Relaxed structures: Fm-3m Pt(111) on P63/mmc Ta2AlC(0001)

9 cells of Pt(111) on 7 of Ta2AlC(0001), with [01-1] along [5-4-10]; the film is strained by −2.8% and −2.8% in the plane and +3.9% along its normal. The learned potential PET-MAD placed the film on the substrate, for up to three pairs of terminations. DFT then relaxed up to 6 Å on each side of the interface, with the rest of the substrate held and the rest of the film rigid, and the same atoms of each slab alone.

The interface (Al14C14Pt54Ta28), relaxed in r2SCAN+rVV10:
110
Lattice="-1.5339 7.9705 0 -6.1357 -5.3137 0 0 0 40.32" pbc="T T F"
Al -6.135 -3.548 7.23
Al -4.601 -0.891 7.23
Al -1.534 -0.891 7.23
Al -6.135 1.766 7.23
Al -3.067 1.766 7.23
Al -4.601 4.423 7.23
Al -1.534 4.423 7.23
Ta -6.137 -1.77 9.455
Ta -3.069 -1.77 9.455
Ta -4.603 0.887 9.455
Ta -1.535 0.887 9.455
Ta -6.137 3.543 9.455
Ta -3.069 3.543 9.455
Ta -1.535 6.2 9.455
C -4.601 -2.657 10.707
C -6.135 0 10.707
C -3.067 0 10.707
C 0.001 0 10.707
C -4.601 2.657 10.707
C -1.533 2.657 10.707
C -3.067 5.314 10.707
Ta -6.136 -3.542 11.975
Ta -4.602 -0.886 11.975
Ta -1.534 -0.886 11.975
Ta -6.136 1.771 11.975
Ta -3.068 1.771 11.975
Ta -4.602 4.428 11.975
Ta -1.534 4.428 11.975
Al -6.136 -1.771 14.194
Al -3.068 -1.771 14.194
Al -4.602 0.886 14.194
Al -1.534 0.886 14.194
Al -6.136 3.542 14.194
Al -3.068 3.542 14.194
Al -1.534 6.199 14.194
Ta -6.142 -3.552 16.44
Ta -4.613 -0.899 16.424
Ta -1.521 -0.895 16.43
Ta -6.136 1.767 16.424
Ta -3.071 1.774 16.419
Ta -4.605 4.435 16.429
Ta -1.537 4.423 16.425
C -3.069 0.004 17.628
C -4.604 -2.674 17.708
C -6.125 -0.017 17.691
C -1.556 2.638 17.685
C -7.657 2.667 17.712
C -4.616 2.655 17.679
C -3.086 5.329 17.715
Ta -6.185 -1.798 18.933
Ta -3.127 -1.714 18.934
Ta -1.573 0.835 18.928
Ta -4.582 0.897 18.922
Ta -6.107 3.536 18.944
Ta -3.062 3.565 18.917
Ta -1.505 6.187 18.924
Pt -3.253 0.036 21.136
Pt -1.682 4.461 21.085
Pt -5.895 0.938 21.173
Pt -1.196 1.886 21.235
Pt -3.848 2.619 21.201
Pt -4.225 5.237 21.222
Pt -2.299 7.18 21.172
Pt -5.19 -1.737 21.262
Pt -6.368 3.589 21.472
Pt -6.3 -0.521 23.599
Pt -1.705 0.377 23.629
Pt -4.263 1.231 23.628
Pt -2.225 3.03 23.609
Pt -2.714 5.675 23.589
Pt -5.801 -3.151 23.728
Pt -3.719 -1.402 23.652
Pt -6.833 2.115 23.704
Pt -4.761 3.899 23.707
Pt -4.23 -2.824 26.042
Pt -2.181 -1.051 26.007
Pt -4.745 -0.178 26.018
Pt -0.149 0.716 26.039
Pt -2.706 1.603 26.008
Pt -5.258 2.472 26.038
Pt -0.665 3.377 26.02
Pt -3.212 4.261 26.006
Pt -1.171 6.018 26.011
Pt -5.262 -1.682 28.365
Pt -3.217 0.089 28.365
Pt -5.773 0.975 28.365
Pt -1.171 1.86 28.365
Pt -3.728 2.746 28.365
Pt -6.285 3.631 28.365
Pt -1.683 4.517 28.365
Pt -4.239 5.403 28.365
Pt -2.194 7.174 28.365
Pt -5.772 -3.159 30.71
Pt -3.727 -1.387 30.71
Pt -6.283 -0.502 30.71
Pt -1.681 0.384 30.71
Pt -4.238 1.27 30.71
Pt -6.795 2.155 30.71
Pt -2.193 3.041 30.71
Pt -4.749 3.926 30.71
Pt -2.704 5.698 30.71
Pt -4.24 -2.862 33.097
Pt -2.195 -1.091 33.097
Pt -4.752 -0.206 33.097
Pt -0.15 0.68 33.097
Pt -2.707 1.566 33.097
Pt -5.263 2.451 33.097
Pt -0.661 3.337 33.097
Pt -3.218 4.222 33.097
Pt -1.173 5.994 33.097

The strained slab of Fm-3m Pt(111) alone (Pt54), relaxed in r2SCAN+rVV10:
54
Lattice="-1.5339 7.9705 0 -6.1357 -5.3137 0 0 0 25.6" pbc="T T F"
Pt -4.44 -3.497 6.88
Pt -2.395 -1.726 6.88
Pt -4.952 -0.84 6.88
Pt -0.35 0.045 6.88
Pt -2.906 0.931 6.88
Pt -5.463 1.816 6.88
Pt -0.861 2.702 6.88
Pt -3.418 3.588 6.88
Pt -1.373 5.359 6.88
Pt -5.57 -2.625 9.266
Pt -3.525 -0.854 9.266
Pt -6.081 0.032 9.266
Pt -1.48 0.917 9.266
Pt -4.036 1.803 9.266
Pt -6.593 2.689 9.266
Pt -1.991 3.574 9.266
Pt -4.548 4.46 9.266
Pt -2.502 6.231 9.266
Pt -6.218 -4.495 11.621
Pt -4.173 -2.724 11.621
Pt -6.729 -1.838 11.621
Pt -2.127 -0.952 11.621
Pt -4.684 -0.067 11.621
Pt -7.24 0.819 11.621
Pt -2.639 1.705 11.621
Pt -5.195 2.59 11.621
Pt -3.15 4.361 11.621
Pt -5.272 -1.766 13.968
Pt -3.227 0.005 13.968
Pt -5.784 0.891 13.968
Pt -1.182 1.777 13.968
Pt -3.738 2.662 13.968
Pt -6.295 3.548 13.968
Pt -1.693 4.433 13.968
Pt -4.25 5.319 13.968
Pt -2.204 7.09 13.968
Pt -5.782 -3.242 16.312
Pt -3.737 -1.471 16.312
Pt -6.294 -0.585 16.312
Pt -1.692 0.3 16.312
Pt -4.248 1.186 16.312
Pt -6.805 2.071 16.312
Pt -2.203 2.957 16.312
Pt -4.76 3.843 16.312
Pt -2.714 5.614 16.312
Pt -4.251 -2.946 18.7
Pt -2.206 -1.175 18.7
Pt -4.762 -0.289 18.7
Pt -0.16 0.596 18.7
Pt -2.717 1.482 18.7
Pt -5.273 2.368 18.7
Pt -0.672 3.253 18.7
Pt -3.228 4.139 18.7
Pt -1.183 5.91 18.7

The interface (Al14C14Pt54Ta28), relaxed in r2SCAN+rVV10:
110
Lattice="-1.5339 7.9705 0 -6.1357 -5.3137 0 0 0 40.32" pbc="T T F"
Ta -6.131 -3.541 7.323
Ta -4.597 -0.884 7.323
Ta -1.529 -0.884 7.323
Ta -6.131 1.773 7.323
Ta -3.063 1.773 7.323
Ta -4.597 4.43 7.323
Ta -1.53 4.43 7.323
C -4.596 -2.656 8.604
C -6.13 0 8.604
C -3.062 0 8.604
C -7.664 2.657 8.604
C -4.596 2.657 8.604
C -1.529 2.657 8.604
C -3.062 5.314 8.604
Ta -6.132 -1.77 9.865
Ta -3.064 -1.77 9.865
Ta -4.598 0.886 9.865
Ta -1.53 0.886 9.865
Ta -6.132 3.543 9.865
Ta -3.064 3.543 9.865
Ta -1.53 6.2 9.865
Al -6.136 -3.542 12.072
Al -4.602 -0.886 12.072
Al -1.534 -0.886 12.072
Al -6.136 1.771 12.072
Al -3.068 1.771 12.072
Al -4.602 4.428 12.072
Al -1.534 4.428 12.072
Ta -6.133 -1.768 14.306
Ta -3.063 -1.765 14.304
Ta -4.597 0.891 14.301
Ta -1.534 0.897 14.306
Ta -6.129 3.55 14.301
Ta -3.057 3.549 14.305
Ta -1.53 6.207 14.302
C -4.595 -2.67 15.567
C -6.125 -0.003 15.553
C -3.072 0.002 15.568
C -7.667 2.649 15.552
C -4.601 2.657 15.552
C -1.529 2.653 15.592
C -3.053 5.317 15.566
Ta -6.124 -3.578 16.809
Ta -4.609 -0.912 16.808
Ta -1.535 -0.881 16.805
Ta -6.132 1.758 16.807
Ta -3.088 1.765 16.813
Ta -4.575 4.411 16.804
Ta -1.51 4.43 16.812
Al -3.066 -1.786 18.972
Al -6.082 -1.981 19.101
Al -4.804 0.645 19.084
Al -1.75 0.949 19.092
Al -5.831 3.482 19.077
Al -2.9 3.688 19.095
Al -1.631 6.501 19.085
Pt -6.122 1.789 20.974
Pt -1.53 2.674 21.032
Pt -5.131 -3.482 21.147
Pt -3.517 0.9 21.145
Pt -5.591 -0.834 21.216
Pt -0.986 -0.019 21.2
Pt -4.127 3.563 21.205
Pt -2.054 5.289 21.167
Pt -3.054 -1.752 21.351
Pt -6.134 -2.336 23.589
Pt -6.639 0.333 23.582
Pt -2.029 1.209 23.593
Pt -4.599 2.081 23.574
Pt -7.138 2.974 23.579
Pt -2.548 3.851 23.593
Pt -4.085 -0.551 23.661
Pt -5.112 4.736 23.659
Pt -3.045 6.518 23.661
Pt -4.601 -2.048 25.988
Pt -2.547 -0.273 25.993
Pt -5.11 0.614 25.977
Pt -0.504 1.498 25.963
Pt -3.062 2.378 25.964
Pt -5.621 3.26 25.972
Pt -1.02 4.153 25.96
Pt -3.573 5.031 25.99
Pt -1.522 6.811 25.976
Pt -5.125 -3.574 28.317
Pt -3.08 -1.802 28.317
Pt -5.637 -0.917 28.317
Pt -1.035 -0.031 28.317
Pt -3.592 0.854 28.317
Pt -6.148 1.74 28.317
Pt -1.546 2.626 28.317
Pt -4.103 3.511 28.317
Pt -2.058 5.282 28.317
Pt -6.147 -2.393 30.661
Pt -4.102 -0.622 30.661
Pt -6.658 0.264 30.661
Pt -2.056 1.149 30.661
Pt -4.613 2.035 30.661
Pt -7.169 2.921 30.661
Pt -2.568 3.806 30.661
Pt -5.124 4.692 30.661
Pt -3.079 6.463 30.661
Pt -4.615 -2.097 33.048
Pt -2.57 -0.326 33.048
Pt -5.127 0.56 33.048
Pt -0.525 1.445 33.048
Pt -3.081 2.331 33.048
Pt -5.638 3.217 33.048
Pt -1.036 4.102 33.048
Pt -3.593 4.988 33.048
Pt -1.548 6.759 33.048
